Relaxed structures: Fm-3m ZrN(100) on P42/mnm TiO2(100)

4 cells of ZrN(100) on 3 of TiO2(100), with [001] along [010]; the film is strained by +0.2% and −3.1% in the plane and +0.7% along its normal. The learned potential PET-MAD placed the film on the substrate, for up to three pairs of terminations. DFT then relaxed up to 6 Å on each side of the interface, with the rest of the substrate held and the rest of the film rigid, and the same atoms of each slab alone.

The interface (24 N, 48 O, 24 Ti and 24 Zr atoms), relaxed in r2SCAN+rVV10:
120
Lattice="0 4.5875 0 -8.8722 0 0 0 0 46.08" pbc="T T F"
O -5.917 1.715 7.102
O -2.959 1.715 7.102
O -0.002 1.715 7.102
Ti -7.397 2.211 8.077
Ti -4.44 2.211 8.077
Ti -1.482 2.211 8.077
O -8.87 3.413 8.859
O -5.912 3.413 8.859
O -2.955 3.413 8.859
O -7.392 1.005 9.445
O -4.435 1.005 9.445
O -1.478 1.005 9.445
Ti -5.925 4.555 10.319
Ti -2.967 4.555 10.319
Ti -0.01 4.555 10.319
O -7.394 3.74 11.213
O -4.437 3.74 11.213
O -1.479 3.74 11.213
O -5.914 1.45 11.727
O -2.957 1.45 11.727
O 0.001 1.45 11.727
Ti -7.394 2.294 12.632
Ti -4.436 2.294 12.632
Ti -1.479 2.294 12.632
O -5.915 3.192 13.53
O -2.957 3.192 13.53
O 0 3.192 13.53
O -7.394 0.898 14.028
O -4.436 0.898 14.028
O -1.479 0.898 14.028
Ti -5.915 0 14.926
Ti -2.957 0 14.926
Ti 0 0 14.926
O -7.394 3.689 15.824
O -4.436 3.689 15.824
O -1.479 3.689 15.824
O -5.915 1.396 16.322
O -2.957 1.396 16.322
O 0 1.396 16.322
Ti -7.394 2.294 17.22
Ti -4.436 2.294 17.22
Ti -1.479 2.294 17.22
O -5.915 3.192 18.118
O -2.957 3.192 18.118
O 0 3.192 18.118
O -7.394 0.898 18.615
O -4.436 0.898 18.615
O -1.479 0.898 18.615
Ti -5.915 0 19.513
Ti -2.957 0 19.513
Ti 0 0 19.513
O -7.396 3.695 20.471
O -4.436 3.71 20.451
O -1.477 3.695 20.471
O -5.954 1.403 20.926
O -2.918 1.403 20.927
O 0 1.372 20.984
Ti -7.385 2.297 21.773
Ti -4.436 2.301 21.761
Ti -1.487 2.297 21.773
O -5.896 3.2 22.836
O -2.976 3.2 22.836
O 0 3.224 22.799
O -4.436 0.878 23.042
O -7.442 1.02 23.397
O -1.431 1.02 23.397
Ti -5.946 0.053 23.961
Ti -2.927 0.053 23.961
Ti 0 4.421 24.096
O -7.27 3.856 25.239
O -1.604 3.856 25.239
O -4.437 0.257 25.305
Zr -6.694 3.341 27.207
Zr -2.181 3.341 27.207
Zr -4.438 1.02 27.264
N -6.656 1.077 27.429
N -2.219 1.077 27.429
Zr -0.002 1.042 27.521
N -4.438 3.252 27.471
N -0.001 3.325 27.535
N -4.438 1.021 29.597
N -0.002 1.039 29.64
N -6.66 3.342 29.574
N -2.215 3.342 29.574
Zr -6.619 1.049 29.724
Zr -2.256 1.049 29.724
Zr -4.438 3.313 29.705
Zr -0.002 3.33 29.745
N -6.656 1.04 32.008
Zr -4.438 1.04 32.008
N -2.22 1.04 32.008
Zr -0.002 1.04 32.008
Zr -6.656 3.333 32.008
N -4.438 3.333 32.008
Zr -2.22 3.333 32.008
N -0.002 3.333 32.008
Zr -6.656 1.04 34.315
N -4.438 1.04 34.315
Zr -2.22 1.04 34.315
N -0.002 1.04 34.315
N -6.656 3.333 34.315
Zr -4.438 3.333 34.315
N -2.22 3.333 34.315
Zr -0.002 3.333 34.315
N -6.656 1.038 36.634
Zr -4.439 1.038 36.602
N -2.22 1.038 36.634
Zr -0.003 1.038 36.602
Zr -6.658 3.332 36.602
N -4.438 3.331 36.634
Zr -2.221 3.332 36.602
N -0.002 3.331 36.634
Zr -6.657 1.039 38.8
Zr -2.22 1.039 38.8
Zr -4.439 3.332 38.8
Zr -0.002 3.332 38.8
N -4.438 1.039 39.018
N -0.001 1.039 39.018
N -6.656 3.332 39.018
N -2.219 3.332 39.018

The strained slab of Fm-3m ZrN(100) alone (24 N and 24 Zr atoms), relaxed in r2SCAN+rVV10:
48
Lattice="0 4.5875 0 -8.8722 0 0 0 0 25.6" pbc="T T F"
N -6.655 1.042 6.985
N -2.219 1.042 6.986
N -4.437 3.336 6.986
N -0.001 3.336 6.986
Zr -4.437 1.042 7.149
Zr -0.001 1.042 7.149
Zr -6.655 3.336 7.149
Zr -2.219 3.336 7.149
N -4.437 1.042 9.322
N -0.001 1.042 9.322
N -6.655 3.336 9.322
N -2.219 3.336 9.322
Zr -6.655 1.042 9.378
Zr -2.219 1.042 9.378
Zr -4.437 3.336 9.378
Zr -0.001 3.336 9.378
N -6.655 1.042 11.647
Zr -4.437 1.042 11.647
N -2.219 1.042 11.647
Zr -0.001 1.042 11.647
Zr -6.655 3.336 11.647
N -4.437 3.336 11.647
Zr -2.219 3.336 11.647
N -0.001 3.336 11.647
Zr -6.655 1.042 13.953
N -4.437 1.042 13.953
Zr -2.219 1.042 13.953
N -0.001 1.042 13.953
N -6.655 3.336 13.953
Zr -4.437 3.336 13.953
N -2.219 3.336 13.953
Zr -0.001 3.336 13.953
Zr -4.439 1.041 16.24
Zr -0.003 1.041 16.24
Zr -6.657 3.334 16.24
Zr -2.22 3.334 16.24
N -6.655 1.04 16.273
N -2.219 1.04 16.273
N -4.437 3.334 16.273
N -0.001 3.334 16.273
Zr -6.656 1.041 18.439
Zr -2.219 1.041 18.439
Zr -4.438 3.335 18.439
Zr -0.001 3.335 18.439
N -4.437 1.041 18.656
N -0.001 1.041 18.656
N -6.655 3.335 18.656
N -2.219 3.335 18.656
